Relaxed structures from a DFT study of As on Si's site at the Lomer edge dislocation in Si (Fd-3m)

They can include metastable forms and reference structures, such as a clean host or a free molecule. Learned potentials proposed many of the starting structures, and made any amorphous part.

The defect in the dipole's cell (AsSi559, net moment 1 μB), relaxed in r2SCAN:
560
Lattice="19.118 -19.3038 -1.9265 19.1181 19.3038 1.9234 0 0 15.3992" pbc="T T T"
Si 19.201 -17.25 -0.001
Si 21.218 -15.867 -0.002
Si 17.393 -15.842 -0.001
Si 15.896 -11.678 0
Si 19.631 -11.74 -0.002
Si 23.473 -11.734 -0.003
Si 12.122 -11.553 0.003
Si 25.453 -10.37 -0.003
Si 10.192 -10.287 -0.001
Si 14.051 -10.293 -0.004
Si 17.787 -10.317 -0.002
Si 21.556 -10.346 -0.003
Si 8.275 -6.468 0
Si 12.119 -6.467 0
Si 15.831 -6.306 -0.001
Si 19.536 -6.194 -0.003
Si 23.399 -6.169 -0.003
Si 27.349 -6.039 -0.003
Si 31.271 -6.037 -0.002
Si 10.197 -5.235 -0.001
Si 6.491 -5.02 -0.001
Si 13.903 -5.019 -0.001
Si 17.586 -4.813 -0.002
Si 21.4 -4.805 -0.003
Si 25.291 -4.741 -0.003
Si 33.332 -4.74 -0.002
Si 29.31 -4.575 -0.002
Si 9.008 -1.242 -0.001
Si 11.391 -1.241 0
Si 5.413 -0.765 0
Si 14.985 -0.763 -0.002
Si 1.541 -0.71 0
Si 18.85 -0.712 -0.002
Si 22.714 -0.677 -0.003
Si 35.905 -0.669 -0.003
Si 26.649 -0.552 -0.007
Si 31.964 -0.547 -0.007
Si 18.85 -18.593 1.924
Si 17.582 -14.485 1.924
Si 21.398 -14.496 1.923
Si 19.535 -13.107 1.923
Si 23.4 -13.136 1.922
Si 15.829 -12.992 1.924
Si 10.195 -9.007 1.925
Si 14.05 -9.009 1.923
Si 17.787 -8.982 1.923
Si 21.556 -8.955 1.922
Si 25.451 -8.935 1.922
Si 29.311 -8.927 1.922
Si 8.261 -7.745 1.924
Si 12.128 -7.744 1.923
Si 15.896 -7.622 1.922
Si 19.633 -7.562 1.922
Si 23.474 -7.57 1.922
Si 27.378 -7.484 1.922
Si 10.198 -3.99 1.924
Si 6.586 -3.719 1.924
Si 13.812 -3.717 1.924
Si 17.396 -3.458 1.923
Si 21.217 -3.436 1.922
Si 25.161 -3.341 1.92
Si 33.459 -3.339 1.921
Si 29.307 -3.11 1.921
Si 8.509 -2.476 1.924
Si 11.888 -2.475 1.925
Si 4.987 -2.098 1.925
Si 15.412 -2.096 1.923
Si 19.207 -2.053 1.924
Si 23.06 -2.024 1.923
Si 35.567 -2.02 1.923
Si 27.058 -1.894 1.923
Si 31.56 -1.892 1.923
Si 7.944 1.896 1.924
Si 12.451 1.897 1.924
Si 3.941 2.021 1.925
Si 16.445 2.025 1.924
Si 20.296 2.055 1.924
Si 24.086 2.096 1.926
Si 34.525 2.098 1.924
Si 27.608 2.476 1.927
Si 31.006 2.477 1.929
Si 10.199 3.111 1.924
Si 6.048 3.342 1.924
Si 14.345 3.345 1.925
Si 18.287 3.438 1.925
Si 22.105 3.46 1.926
Si 25.685 3.718 1.928
Si 32.928 3.721 1.927
Si 29.307 3.977 1.934
Si 8.259 7.483 1.924
Si 12.129 7.484 1.924
Si 16.032 7.572 1.925
Si 19.872 7.565 1.925
Si 23.607 7.624 1.924
Si 27.381 7.75 1.927
Si 10.195 8.927 1.924
Si 14.055 8.935 1.925
Si 17.949 8.959 1.925
Si 21.717 8.986 1.923
Si 25.452 9.009 1.921
Si 23.681 12.996 1.924
Si 16.107 13.138 1.925
Si 19.974 13.11 1.924
Si 18.109 14.498 1.924
Si 21.926 14.488 1.924
Si 19.201 -17.25 3.848
Si 21.218 -15.867 3.847
Si 17.392 -15.842 3.848
Si 15.896 -11.678 3.848
Si 19.632 -11.739 3.848
Si 23.473 -11.734 3.847
Si 12.126 -11.553 3.848
Si 25.453 -10.369 3.847
Si 10.192 -10.291 3.849
Si 14.052 -10.293 3.848
Si 17.787 -10.318 3.848
Si 21.556 -10.346 3.847
Si 8.275 -6.47 3.849
Si 12.119 -6.468 3.848
Si 15.83 -6.308 3.848
Si 19.536 -6.195 3.847
Si 23.399 -6.168 3.846
Si 27.349 -6.038 3.846
Si 31.271 -6.035 3.847
Si 10.197 -5.236 3.849
Si 6.491 -5.021 3.849
Si 13.903 -5.02 3.849
Si 17.585 -4.815 3.847
Si 21.4 -4.805 3.847
Si 25.291 -4.739 3.846
Si 33.331 -4.738 3.847
Si 29.31 -4.573 3.847
Si 9.008 -1.243 3.849
Si 11.391 -1.241 3.849
Si 5.413 -0.765 3.85
Si 14.985 -0.763 3.848
Si 1.542 -0.71 3.85
Si 18.849 -0.712 3.848
Si 22.714 -0.675 3.847
Si 35.904 -0.667 3.847
Si 26.653 -0.549 3.848
Si 31.96 -0.544 3.848
Si 7.549 0.545 3.849
Si 12.849 0.549 3.849
Si 3.606 0.668 3.849
Si 16.789 0.676 3.849
Si 20.655 0.714 3.849
Si 24.517 0.764 3.85
Si 34.096 0.765 3.848
Si 28.114 1.238 3.849
Si 10.197 4.573 3.849
Si 6.174 4.74 3.849
Si 14.216 4.742 3.85
Si 18.104 4.807 3.85
Si 21.916 4.816 3.85
Si 33.018 5.025 3.85
Si 29.309 5.246 3.85
Si 8.236 6.036 3.849
Si 12.157 6.038 3.85
Si 19.966 6.199 3.85
Si 23.669 6.309 3.848
Si 27.383 6.471 3.849
Si 31.234 6.472 3.848
Si 17.951 10.35 3.85
Si 21.721 10.322 3.848
Si 25.457 10.294 3.847
Si 14.054 10.37 3.849
Si 16.032 11.736 3.849
Si 19.875 11.743 3.849
Si 23.612 11.681 3.847
Si 12.129 11.821 3.849
Si 22.118 15.844 3.849
Si 18.291 15.869 3.849
Si 20.308 17.251 3.848
Si 30.497 1.24 3.851
Si 25.599 5.023 3.85
Si 16.106 6.171 3.85
Si 18.85 -18.593 5.773
Si 17.582 -14.485 5.772
Si 21.398 -14.496 5.772
Si 19.535 -13.107 5.772
Si 23.4 -13.136 5.772
Si 15.829 -12.992 5.772
Si 10.195 -9.008 5.772
Si 14.051 -9.008 5.774
Si 17.787 -8.982 5.773
Si 21.556 -8.954 5.772
Si 25.451 -8.934 5.772
Si 29.311 -8.926 5.772
Si 8.261 -7.745 5.774
Si 12.128 -7.744 5.774
Si 15.897 -7.621 5.774
Si 19.633 -7.561 5.772
Si 23.475 -7.568 5.772
Si 27.378 -7.483 5.772
Si 10.198 -3.99 5.773
Si 6.586 -3.719 5.774
Si 13.812 -3.717 5.773
Si 17.395 -3.458 5.772
Si 21.217 -3.436 5.772
Si 25.16 -3.343 5.771
Si 33.46 -3.34 5.772
Si 29.307 -3.11 5.772
Si 8.509 -2.476 5.773
Si 11.888 -2.475 5.774
Si 4.987 -2.098 5.774
Si 15.411 -2.096 5.773
Si 19.206 -2.054 5.773
Si 23.06 -2.025 5.772
Si 35.567 -2.021 5.772
Si 27.056 -1.897 5.772
Si 31.562 -1.896 5.772
Si 7.944 1.896 5.774
Si 12.451 1.897 5.774
Si 3.941 2.021 5.774
Si 16.445 2.025 5.774
Si 20.296 2.055 5.773
Si 24.088 2.098 5.773
Si 34.523 2.1 5.771
Si 27.615 2.479 5.771
Si 30.999 2.48 5.772
Si 10.199 3.111 5.774
Si 6.048 3.342 5.774
Si 14.345 3.345 5.775
Si 18.287 3.438 5.775
Si 22.106 3.46 5.774
Si 25.689 3.717 5.772
Si 32.924 3.72 5.772
Si 29.306 3.99 5.772
Si 8.259 7.483 5.774
Si 12.129 7.484 5.774
Si 16.032 7.572 5.775
Si 19.871 7.566 5.774
Si 23.606 7.624 5.773
Si 27.377 7.75 5.772
Si 10.195 8.927 5.774
Si 14.054 8.936 5.775
Si 17.949 8.96 5.775
Si 21.717 8.986 5.773
Si 25.451 9.01 5.773
Si 23.682 12.994 5.772
Si 16.107 13.139 5.774
Si 19.974 13.11 5.774
Si 18.109 14.498 5.774
Si 21.928 14.487 5.773
Si 19.202 -17.25 7.697
Si 21.218 -15.867 7.697
Si 17.393 -15.842 7.696
Si 15.896 -11.678 7.696
Si 19.631 -11.739 7.697
Si 23.473 -11.734 7.697
Si 12.122 -11.553 7.694
Si 25.453 -10.369 7.697
Si 10.192 -10.287 7.699
Si 14.051 -10.293 7.7
Si 17.787 -10.317 7.698
Si 21.556 -10.346 7.697
Si 8.275 -6.468 7.698
Si 12.119 -6.467 7.697
Si 15.832 -6.306 7.698
Si 19.537 -6.194 7.697
Si 23.4 -6.167 7.697
Si 27.349 -6.037 7.697
Si 31.271 -6.035 7.698
Si 10.197 -5.235 7.699
Si 6.49 -5.02 7.699
Si 13.903 -5.018 7.698
Si 17.586 -4.813 7.697
Si 21.401 -4.805 7.697
Si 25.292 -4.739 7.697
Si 33.331 -4.737 7.698
Si 29.31 -4.573 7.697
Si 9.008 -1.243 7.698
Si 11.391 -1.241 7.699
Si 5.413 -0.765 7.699
Si 14.985 -0.763 7.698
Si 1.542 -0.71 7.699
Si 18.849 -0.712 7.698
Si 22.714 -0.675 7.697
Si 35.904 -0.667 7.696
Si 26.652 -0.549 7.696
Si 31.961 -0.545 7.696
Si 7.549 0.545 7.699
Si 12.849 0.549 7.699
Si 3.606 0.668 7.699
Si 16.789 0.676 7.699
Si 20.654 0.714 7.698
Si 24.517 0.764 7.697
Si 34.096 0.766 7.695
Si 28.114 1.238 7.693
Si 30.497 1.24 7.694
Si 10.197 4.573 7.699
Si 6.174 4.74 7.699
Si 14.216 4.742 7.7
Si 18.104 4.807 7.699
Si 21.916 4.816 7.698
Si 25.598 5.024 7.694
Si 33.019 5.026 7.694
Si 29.308 5.246 7.694
Si 8.236 6.036 7.699
Si 12.157 6.038 7.699
Si 16.106 6.171 7.7
Si 19.966 6.199 7.699
Si 23.669 6.31 7.697
Si 27.383 6.471 7.696
Si 31.234 6.472 7.695
Si 21.72 10.322 7.698
Si 25.457 10.294 7.698
Si 14.054 10.371 7.699
Si 17.95 10.351 7.7
Si 16.031 11.738 7.699
Si 19.874 11.743 7.699
Si 23.611 11.681 7.698
Si 12.129 11.822 7.699
Si 22.118 15.844 7.698
Si 18.291 15.869 7.698
Si 20.308 17.251 7.698
Si 18.849 -18.593 9.622
Si 17.582 -14.486 9.621
Si 21.397 -14.497 9.622
Si 19.534 -13.106 9.622
Si 23.399 -13.136 9.622
Si 15.832 -12.989 9.623
Si 10.195 -9.003 9.622
Si 14.053 -9.004 9.622
Si 17.787 -8.981 9.622
Si 21.556 -8.955 9.621
Si 25.451 -8.934 9.622
Si 29.311 -8.927 9.622
Si 8.26 -7.742 9.623
Si 12.129 -7.741 9.623
Si 15.899 -7.618 9.623
Si 19.634 -7.561 9.622
Si 23.475 -7.569 9.621
Si 27.378 -7.484 9.621
Si 10.198 -3.989 9.623
Si 6.586 -3.719 9.624
Si 13.812 -3.717 9.623
Si 17.396 -3.457 9.622
Si 21.217 -3.436 9.622
Si 25.161 -3.341 9.623
Si 33.459 -3.339 9.624
Si 29.307 -3.11 9.623
Si 8.509 -2.475 9.623
Si 11.888 -2.475 9.624
Si 4.987 -2.097 9.624
Si 15.412 -2.096 9.623
Si 19.207 -2.053 9.623
Si 23.061 -2.024 9.621
Si 35.567 -2.02 9.621
Si 27.058 -1.894 9.621
Si 31.56 -1.892 9.622
Si 7.944 1.895 9.624
Si 12.451 1.897 9.624
Si 3.941 2.021 9.624
Si 16.445 2.025 9.624
Si 20.296 2.055 9.623
Si 24.086 2.096 9.621
Si 34.525 2.098 9.619
Si 27.608 2.476 9.615
Si 31.006 2.477 9.616
Si 10.199 3.111 9.624
Si 6.048 3.342 9.623
Si 14.345 3.345 9.625
Si 18.287 3.438 9.624
Si 22.105 3.46 9.623
Si 25.685 3.718 9.616
Si 32.928 3.721 9.616
Si 29.307 3.977 9.61
Si 8.259 7.483 9.623
Si 12.129 7.484 9.624
Si 16.032 7.572 9.624
Si 19.872 7.565 9.624
Si 23.607 7.624 9.621
Si 27.38 7.75 9.618
Si 10.195 8.927 9.624
Si 14.055 8.936 9.624
Si 17.949 8.959 9.624
Si 21.717 8.986 9.623
Si 25.451 9.01 9.624
Si 23.681 12.997 9.622
Si 16.106 13.14 9.625
Si 19.974 13.11 9.623
Si 18.109 14.499 9.623
Si 21.926 14.489 9.623
Si 19.194 -17.25 11.548
Si 21.213 -15.867 11.547
Si 17.385 -15.84 11.547
Si 15.897 -11.677 11.548
Si 19.632 -11.739 11.547
Si 23.473 -11.734 11.546
Si 12.127 -11.54 11.548
Si 25.453 -10.369 11.547
Si 10.192 -10.28 11.548
Si 14.057 -10.286 11.548
Si 17.788 -10.316 11.548
Si 21.556 -10.346 11.546
Si 8.275 -6.468 11.549
Si 12.119 -6.466 11.548
Si 15.831 -6.305 11.548
Si 19.536 -6.194 11.547
Si 23.399 -6.169 11.546
Si 27.349 -6.039 11.546
Si 31.271 -6.037 11.547
Si 10.197 -5.234 11.548
Si 6.49 -5.02 11.549
Si 13.903 -5.018 11.548
Si 17.586 -4.813 11.547
Si 21.4 -4.805 11.546
Si 25.29 -4.742 11.546
Si 33.332 -4.74 11.547
Si 29.31 -4.575 11.546
Si 9.008 -1.242 11.548
Si 11.391 -1.24 11.549
Si 5.413 -0.765 11.549
Si 14.985 -0.763 11.548
Si 1.541 -0.71 11.549
Si 18.85 -0.712 11.548
Si 22.714 -0.677 11.547
Si 35.905 -0.669 11.547
Si 7.549 0.545 11.549
Si 12.849 0.549 11.549
Si 3.605 0.668 11.549
Si 16.789 0.676 11.549
Si 20.656 0.714 11.547
Si 24.517 0.764 11.545
Si 34.097 0.765 11.543
Si 28.115 1.238 11.535
Si 30.496 1.241 11.536
Si 10.197 4.573 11.549
Si 6.173 4.74 11.548
Si 14.217 4.742 11.549
Si 18.105 4.807 11.549
Si 21.917 4.815 11.548
Si 25.593 5.02 11.539
Si 33.024 5.023 11.539
Si 29.308 5.286 11.496
Si 8.236 6.036 11.549
Si 12.157 6.038 11.549
Si 16.107 6.171 11.55
Si 19.967 6.199 11.549
Si 23.666 6.312 11.547
Si 17.95 10.35 11.549
Si 21.72 10.322 11.547
Si 25.455 10.299 11.546
Si 14.054 10.37 11.549
Si 16.032 11.736 11.549
Si 19.874 11.743 11.548
Si 23.609 11.684 11.547
Si 12.129 11.821 11.548
Si 22.118 15.845 11.548
Si 18.291 15.869 11.549
Si 20.308 17.251 11.548
Si 26.65 -0.552 11.552
Si 31.963 -0.547 11.552
Si 27.365 6.482 11.553
Si 31.252 6.482 11.553
Si 18.849 -18.594 13.473
Si 17.582 -14.486 13.473
Si 21.397 -14.497 13.472
Si 19.534 -13.107 13.472
Si 23.399 -13.136 13.471
Si 15.832 -12.989 13.473
Si 10.195 -9.003 13.475
Si 14.053 -9.004 13.474
Si 17.787 -8.981 13.473
Si 21.556 -8.955 13.471
Si 25.451 -8.935 13.471
Si 29.311 -8.927 13.472
Si 8.26 -7.742 13.474
Si 12.129 -7.741 13.473
Si 15.899 -7.618 13.473
Si 19.634 -7.561 13.472
Si 23.475 -7.57 13.471
Si 27.378 -7.484 13.472
Si 10.198 -3.989 13.474
Si 6.586 -3.719 13.474
Si 13.812 -3.717 13.474
Si 17.396 -3.458 13.472
Si 21.217 -3.437 13.471
Si 25.158 -3.346 13.471
Si 33.462 -3.343 13.472
Si 29.307 -3.115 13.472
Si 8.509 -2.475 13.473
Si 11.888 -2.475 13.474
Si 4.987 -2.098 13.474
Si 15.412 -2.096 13.473
Si 19.207 -2.054 13.473
Si 23.06 -2.026 13.472
Si 35.567 -2.022 13.471
Si 27.056 -1.902 13.472
Si 31.562 -1.9 13.472
Si 7.942 1.896 13.474
Si 12.452 1.897 13.474
Si 3.938 2.021 13.474
Si 16.448 2.025 13.474
Si 20.303 2.055 13.473
Si 24.096 2.093 13.473
Si 34.515 2.094 13.471
Si 27.587 2.451 13.471
Si 31.024 2.454 13.472
Si 10.199 3.111 13.474
Si 6.046 3.343 13.473
Si 14.347 3.345 13.475
Si 18.291 3.438 13.474
Si 22.113 3.462 13.474
Si 25.684 3.732 13.472
Si 32.928 3.735 13.472
As 29.305 4.012 13.471
Si 8.259 7.483 13.473
Si 12.129 7.484 13.474
Si 16.032 7.572 13.474
Si 19.871 7.565 13.474
Si 23.605 7.625 13.472
Si 27.377 7.763 13.472
Si 10.195 8.927 13.474
Si 14.055 8.935 13.474
Si 17.949 8.959 13.474
Si 21.716 8.987 13.473
Si 25.446 9.017 13.472
Si 23.681 12.997 13.472
Si 16.108 13.138 13.474
Si 19.974 13.11 13.473
Si 18.109 14.498 13.473
Si 21.926 14.489 13.473
Si 7.549 0.545 15.399
Si 12.849 0.549 15.399
Si 3.605 0.668 15.399
Si 16.789 0.676 15.399
Si 20.656 0.714 15.399
Si 24.516 0.764 15.401
Si 34.098 0.765 15.399
Si 28.116 1.237 15.406
Si 30.496 1.24 15.407
Si 10.197 4.573 15.399
Si 6.173 4.74 15.398
Si 14.217 4.742 15.399
Si 18.105 4.807 15.399
Si 21.917 4.815 15.4
Si 25.593 5.021 15.405
Si 33.024 5.023 15.404
Si 29.308 5.286 15.447
Si 8.236 6.036 15.398
Si 12.157 6.038 15.399
Si 16.107 6.171 15.399
Si 19.967 6.199 15.399
Si 23.666 6.313 15.397
Si 27.365 6.481 15.391
Si 31.251 6.482 15.39
Si 17.95 10.35 15.399
Si 21.72 10.322 15.398
Si 25.455 10.299 15.398
Si 14.054 10.37 15.399
Si 16.032 11.736 15.399
Si 19.874 11.743 15.398
Si 23.609 11.684 15.398
Si 12.129 11.821 15.399
Si 22.118 15.844 15.398
Si 18.291 15.868 15.398
Si 20.308 17.251 15.398
